Relaxed structures from a DFT study of Ti(NMe2)4 adsorbed on Si0.5Ge0.5(100)-(2×1), with one H on each dimer atom

They can include metastable forms and reference structures, such as a clean host or a free molecule. Learned potentials proposed many of the starting structures, and made any amorphous part.

A slab (C8Ge28H48N4Si28Ti), relaxed in r2SCAN+rVV10 with the first 32 atoms held:
117
Lattice="11.0667 0 0 0 11.0667 0 0 0 35" pbc="T T F"
H 3.598 0.842 5.015
H 9.121 0.841 5.006
H 4.704 1.916 5.021
H 10.257 1.954 5.036
H 0.807 3.582 5.037
H 6.372 3.599 5.017
H 1.93 4.685 5.029
H 7.483 4.721 5.046
H 9.133 6.326 5.044
H 3.584 6.371 5
H 4.724 7.489 5.036
H 10.237 7.505 5.044
H 0.831 9.102 5.049
H 6.342 9.119 5.042
H 1.928 10.234 5.017
H 7.467 10.225 5.018
Ge 2.767 0 5.959
Ge 8.3 0 5.959
Si 0 2.767 5.959
Ge 5.533 2.767 5.959
Ge 2.767 5.533 5.959
Si 8.3 5.533 5.959
Si 0 8.3 5.959
Si 5.533 8.3 5.959
Si 1.383 1.383 7.343
Ge 6.917 1.383 7.343
Si 4.15 4.15 7.343
Ge 9.683 4.15 7.343
Si 1.383 6.917 7.343
Si 6.917 6.917 7.343
Ge 4.15 9.683 7.343
Ge 9.683 9.683 7.343
Si 2.726 2.806 8.675
Si 0.052 5.513 8.702
Ge 5.534 5.533 8.723
Ge 2.756 8.276 8.741
Si 8.257 8.304 8.688
Si 5.549 11.047 8.715
Ge 11.063 0.046 8.76
Ge 8.33 2.742 8.787
Ge 4.121 1.385 9.988
Ge 9.665 6.899 9.983
Si 1.371 4.13 10.134
Si 6.932 4.163 10.065
Si 1.399 9.701 10.051
Si 9.713 1.4 10.228
Ge 4.165 6.919 10.224
Ge 6.903 9.666 10.171
Ge 5.533 2.775 11.375
Si 8.281 5.547 11.356
Ge 11.056 8.325 11.354
Si 2.771 11.054 11.353
Si 0.038 2.768 11.573
Ge 2.734 5.492 11.621
Si 5.537 8.305 11.647
Ge 8.335 11.061 11.633
Si 1.457 1.289 12.809
Ge 9.637 4.241 12.846
Si 6.99 6.835 12.848
Si 4.08 9.776 12.844
Ge 6.828 1.436 12.944
Ge 1.287 6.99 12.924
Si 9.78 9.609 12.896
Ge 4.229 4.078 12.963
Si 4.989 0.455 14.122
Ge 3.247 2.174 14.145
Si 6.077 5.074 14.124
Si 10.527 6.054 14.131
Ge 8.802 7.789 14.111
Ge 2.251 8.889 14.119
Si 0.499 10.601 14.057
Ge 7.788 3.325 14.157
H 5.334 0.034 15.512
H 5.773 5.477 15.529
H 10.878 5.652 15.525
H 8.385 8.19 15.533
H 0.154 11.013 15.451
H 2.781 2.497 15.573
H 8.214 2.992 15.597
H 2.62 8.571 15.574
H 5.239 7.835 15.709
H 5.708 2.647 16.399
H 3.432 6.107 16.358
C 5.393 7.973 16.794
H 4.439 3.788 16.86
H 8.233 5.43 16.896
H 6.438 8.24 16.957
H 4.764 8.824 17.096
C 5.188 3.103 17.261
H 9.268 6.805 17.308
C 3.678 6.393 17.395
N 5.063 6.785 17.535
C 8.771 5.914 17.718
H 2.996 7.208 17.681
H 4.657 2.285 17.773
H 7.672 2.396 17.862
H 3.45 5.536 18.04
N 6.105 3.787 18.134
H 9.563 5.223 18.05
C 7.109 2.893 18.667
Ti 6.069 5.637 18.683
N 7.869 6.261 18.795
H 6.663 2.1 19.287
H 7.827 3.439 19.285
H 9.016 7.868 19.537
C 8.549 6.932 19.878
H 4.405 7.662 20.112
H 9.353 6.307 20.298
N 5.354 5.825 20.447
H 7.846 7.169 20.676
C 4.556 6.937 20.913
H 6.152 3.999 21.106
H 3.568 6.604 21.269
C 5.551 4.831 21.477
H 4.595 4.42 21.833
H 5.041 7.455 21.754
H 6.067 5.257 22.351

A slab (C8Ge28H48N4Si28Ti), relaxed in r2SCAN+rVV10 with the first 32 atoms held:
117
Lattice="11.0667 0 0 0 11.0667 0 0 0 35" pbc="T T F"
H 3.598 0.842 5.015
H 9.121 0.841 5.006
H 4.704 1.916 5.021
H 10.257 1.954 5.036
H 0.807 3.582 5.037
H 6.372 3.599 5.017
H 1.93 4.685 5.029
H 7.483 4.721 5.046
H 9.133 6.326 5.044
H 3.584 6.371 5
H 4.724 7.489 5.036
H 10.237 7.505 5.044
H 0.831 9.102 5.049
H 6.342 9.119 5.042
H 1.928 10.234 5.017
H 7.467 10.225 5.018
Ge 2.767 0 5.959
Ge 8.3 0 5.959
Si 0 2.767 5.959
Ge 5.533 2.767 5.959
Ge 2.767 5.533 5.959
Si 8.3 5.533 5.959
Si 0 8.3 5.959
Si 5.533 8.3 5.959
Si 1.383 1.383 7.343
Ge 6.917 1.383 7.343
Si 4.15 4.15 7.343
Ge 9.683 4.15 7.343
Si 1.383 6.917 7.343
Si 6.917 6.917 7.343
Ge 4.15 9.683 7.343
Ge 9.683 9.683 7.343
Si 2.724 2.809 8.674
Si 0.049 5.514 8.703
Ge 5.533 5.533 8.722
Ge 2.755 8.277 8.741
Si 8.26 8.302 8.689
Si 5.55 11.045 8.713
Ge 11.064 0.045 8.761
Ge 8.332 2.742 8.787
Ge 4.118 1.383 9.978
Ge 9.666 6.9 9.99
Si 1.367 4.132 10.136
Si 6.934 4.165 10.061
Si 1.396 9.698 10.055
Si 9.716 1.401 10.227
Ge 4.16 6.917 10.224
Ge 6.905 9.663 10.168
Si 2.767 11.059 11.347
Ge 5.535 2.77 11.358
Si 8.276 5.548 11.362
Ge 11.061 8.318 11.368
Si 0.036 2.771 11.578
Ge 2.726 5.493 11.623
Si 5.536 8.302 11.642
Ge 8.34 11.058 11.627
Si 1.46 1.293 12.813
Si 4.08 9.778 12.826
Ge 6.831 1.434 12.925
Ge 4.228 4.07 12.939
Ge 9.63 4.242 12.852
Si 6.983 6.837 12.856
Si 9.781 9.611 12.9
Ge 1.288 6.986 12.952
Si 5 0.45 14.103
Ge 3.265 2.17 14.136
Si 6.059 5.063 14.113
Si 10.511 6.053 14.146
Ge 8.796 7.796 14.118
Ge 2.262 8.901 14.121
Si 0.502 10.605 14.06
Ge 7.777 3.318 14.153
H 5.348 0.025 15.491
H 5.691 5.423 15.512
H 10.823 5.649 15.549
H 8.389 8.195 15.545
H 0.158 11.017 15.454
H 2.843 2.501 15.573
H 8.193 2.965 15.591
H 2.557 5.239 15.57
H 2.668 8.623 15.576
H 3.665 6.481 16.177
C 2.836 5.83 16.461
H 7.84 5.796 16.463
H 6.009 7.627 16.563
H 5.229 2.944 16.747
H 1.97 6.469 16.698
H 1.754 3.509 17.108
H 6.473 1.922 17.485
C 7.614 5.615 17.528
C 5.47 2.351 17.635
N 3.199 4.983 17.566
C 5.952 7.357 17.63
H 4.757 1.512 17.677
H 7.795 4.56 17.736
N 6.256 5.96 17.85
C 2.114 4.109 17.957
H 4.938 7.594 17.975
H 8.332 6.216 18.106
H 6.647 8.014 18.174
H 1.251 4.675 18.34
Ti 4.815 4.968 18.615
H 2.437 3.414 18.738
N 5.415 3.169 18.828
H 6.774 2.023 19.963
C 5.753 2.429 20.019
H 5.077 1.573 20.17
N 4.506 5.658 20.373
H 2.471 5.149 20.467
H 6.478 6.335 20.604
H 5.688 3.074 20.895
C 3.239 5.642 21.066
C 5.533 6.318 21.15
H 2.887 6.661 21.288
H 5.255 7.356 21.388
H 3.313 5.108 22.025
H 5.703 5.803 22.107

A slab (C8Ge28H48N4Si28Ti), relaxed in r2SCAN+rVV10 with the first 32 atoms held:
117
Lattice="11.0667 0 0 0 11.0667 0 0 0 35" pbc="T T F"
H 3.598 0.842 5.015
H 9.121 0.841 5.006
H 4.704 1.916 5.021
H 10.257 1.954 5.036
H 0.807 3.582 5.037
H 6.372 3.599 5.017
H 1.93 4.685 5.029
H 7.483 4.721 5.046
H 9.133 6.326 5.044
H 3.584 6.371 5
H 4.724 7.489 5.036
H 10.237 7.505 5.044
H 0.831 9.102 5.049
H 6.342 9.119 5.042
H 1.928 10.234 5.017
H 7.467 10.225 5.018
Ge 2.767 0 5.959
Ge 8.3 0 5.959
Si 0 2.767 5.959
Ge 5.533 2.767 5.959
Ge 2.767 5.533 5.959
Si 8.3 5.533 5.959
Si 0 8.3 5.959
Si 5.533 8.3 5.959
Si 1.383 1.383 7.343
Ge 6.917 1.383 7.343
Si 4.15 4.15 7.343
Ge 9.683 4.15 7.343
Si 1.383 6.917 7.343
Si 6.917 6.917 7.343
Ge 4.15 9.683 7.343
Ge 9.683 9.683 7.343
Si 2.725 2.805 8.677
Si 0.052 5.51 8.702
Ge 5.533 5.534 8.72
Ge 2.753 8.278 8.742
Si 8.258 8.303 8.688
Si 5.548 11.048 8.715
Ge -0.001 0.045 8.761
Ge 8.335 2.74 8.786
Ge 4.117 1.382 9.991
Ge 9.667 6.898 9.981
Si 1.368 4.125 10.138
Si 6.935 4.163 10.055
Si 1.398 9.702 10.058
Si 9.719 1.4 10.23
Ge 4.16 6.918 10.221
Ge 6.904 9.668 10.169
Si 8.283 5.543 11.35
Ge 5.539 2.778 11.362
Ge 11.054 8.32 11.357
Si 2.767 11.056 11.366
Si 0.04 2.762 11.588
Ge 2.729 5.488 11.617
Si 5.532 8.307 11.638
Ge 8.342 11.062 11.631
Si 1.463 1.287 12.838
Si 6.988 6.84 12.828
Si 4.081 9.772 12.848
Ge 6.832 1.441 12.93
Ge 4.225 4.069 12.947
Ge 9.631 4.239 12.851
Ge 1.284 6.982 12.927
Si 9.781 9.607 12.899
Si 5.001 0.459 14.109
Si 6.064 5.085 14.101
Si 10.511 6.061 14.128
Ge 8.789 7.79 14.106
Ge 2.261 8.866 14.13
Si 0.503 10.583 14.072
Ge 3.267 2.177 14.159
Ge 7.776 3.329 14.161
H 5.369 0.051 15.498
H 5.725 5.531 15.483
H 10.826 5.684 15.535
H 8.362 8.16 15.537
H 0.121 10.982 15.459
H 2.893 2.525 15.609
H 8.195 2.987 15.601
H 2.377 4.908 15.63
H 2.654 8.503 15.571
H 0.575 3.24 16.364
H 2.939 10.893 16.514
C 2.58 5.072 16.704
H 3.639 5.309 16.814
H 5.372 2.743 16.892
H 1.993 5.954 17.003
H 1.625 0.875 17.063
H 6.386 4.137 17.294
C 2.441 0.239 17.409
C 0.843 3.556 17.387
N 2.24 3.916 17.492
C 5.924 3.228 17.706
H 0.187 4.398 17.651
H 2.001 10.452 17.947
H 5.009 10.764 17.885
H 6.739 2.55 18.004
H 0.603 2.729 18.065
N 3.361 0.978 18.234
C 4.446 0.149 18.715
Ti 3.275 2.841 18.699
N 5.044 3.537 18.814
H 5.144 0.736 19.317
H 4.073 10.39 19.341
H 6.171 5.154 19.563
C 5.731 4.202 19.894
H 1.935 4.994 20.108
H 6.556 3.588 20.288
N 2.52 3.009 20.448
H 5.039 4.409 20.71
C 1.897 4.237 20.893
H 2.937 1.06 21.094
H 0.843 4.08 21.167
C 2.47 1.977 21.457
H 1.433 1.74 21.741
H 2.404 4.644 21.781
H 2.993 2.288 22.375

A slab (C8Ge28H48N4Si28Ti), relaxed in r2SCAN+rVV10 with the first 32 atoms held:
117
Lattice="11.0667 0 0 0 11.0667 0 0 0 35" pbc="T T F"
H 3.598 0.842 5.015
H 9.121 0.841 5.006
H 4.704 1.916 5.021
H 10.257 1.954 5.036
H 0.807 3.582 5.037
H 6.372 3.599 5.017
H 1.93 4.685 5.029
H 7.483 4.721 5.046
H 9.133 6.326 5.044
H 3.584 6.371 5
H 4.724 7.489 5.036
H 10.237 7.505 5.044
H 0.831 9.102 5.049
H 6.342 9.119 5.042
H 1.928 10.234 5.017
H 7.467 10.225 5.018
Ge 2.767 0 5.959
Ge 8.3 0 5.959
Si 0 2.767 5.959
Ge 5.533 2.767 5.959
Ge 2.767 5.533 5.959
Si 8.3 5.533 5.959
Si 0 8.3 5.959
Si 5.533 8.3 5.959
Si 1.383 1.383 7.343
Ge 6.917 1.383 7.343
Si 4.15 4.15 7.343
Ge 9.683 4.15 7.343
Si 1.383 6.917 7.343
Si 6.917 6.917 7.343
Ge 4.15 9.683 7.343
Ge 9.683 9.683 7.343
Si 2.725 2.808 8.676
Si 0.052 5.51 8.702
Ge 5.534 5.532 8.722
Ge 2.754 8.277 8.741
Si 8.259 8.302 8.688
Si 5.547 11.048 8.714
Ge 11.063 0.046 8.76
Ge 8.333 2.741 8.787
Ge 4.117 1.386 9.988
Ge 9.666 6.894 9.982
Si 1.369 4.128 10.14
Si 6.933 4.161 10.062
Si 1.394 9.701 10.052
Si 9.717 1.402 10.23
Ge 4.159 6.914 10.222
Ge 6.903 9.666 10.166
Ge 5.536 2.775 11.372
Si 8.283 5.541 11.356
Ge 11.056 8.317 11.355
Si 2.761 11.059 11.353
Si 0.04 2.766 11.586
Ge 2.731 5.488 11.627
Si 5.533 8.302 11.634
Ge 8.337 11.062 11.627
Si 1.461 1.29 12.831
Si 6.986 6.836 12.835
Si 4.078 9.775 12.823
Ge 6.832 1.434 12.937
Ge 9.635 4.239 12.857
Ge 1.287 6.989 12.935
Si 9.775 9.605 12.888
Ge 4.225 4.066 12.963
Si 4.997 0.442 14.103
Si 6.074 5.074 14.111
Si 10.508 6.068 14.13
Ge 8.786 7.795 14.107
Ge 2.261 8.892 14.118
Si 0.494 10.585 14.053
Ge 3.263 2.164 14.166
Ge 7.783 3.32 14.165
H 0.122 10.957 15.448
H 5.759 5.503 15.504
H 10.824 5.699 15.54
H 8.365 8.17 15.537
H 5.357 11.052 15.477
H 2.851 2.511 15.608
H 8.192 2.986 15.611
H 2.659 8.596 15.572
H 0.432 2.283 15.765
H 2.156 6.047 15.825
H 3.421 4.864 16.194
H 0.147 3.818 16.608
C 2.891 5.737 16.585
H 5.576 2.416 16.665
H 3.622 6.556 16.682
C 0.284 2.747 16.755
H 1.9 0.519 17.097
H 10.418 2.328 17.165
H 4.342 1.352 17.357
C 5.078 2.118 17.606
N 1.398 2.509 17.636
H 5.989 4.601 17.718
H 0.763 6.914 17.731
N 2.254 5.428 17.846
C 1.587 1.115 17.969
H 5.851 1.656 18.239
N 4.457 3.244 18.252
H 0.666 0.663 18.365
C 1.557 6.559 18.405
Ti 2.607 3.683 18.533
C 5.418 4.269 18.599
H 2.236 7.41 18.574
H 2.363 1.004 18.737
H 4.918 5.149 19.017
H 6.144 3.911 19.345
H 1.102 6.29 19.359
H 0.125 3.385 20.029
N 2.165 3.704 20.395
C 0.811 3.521 20.868
H 4.119 3.976 21.109
H 0.468 4.39 21.45
H 0.727 2.64 21.523
C 3.101 3.862 21.485
H 2.863 4.745 22.097
H 3.087 2.99 22.156
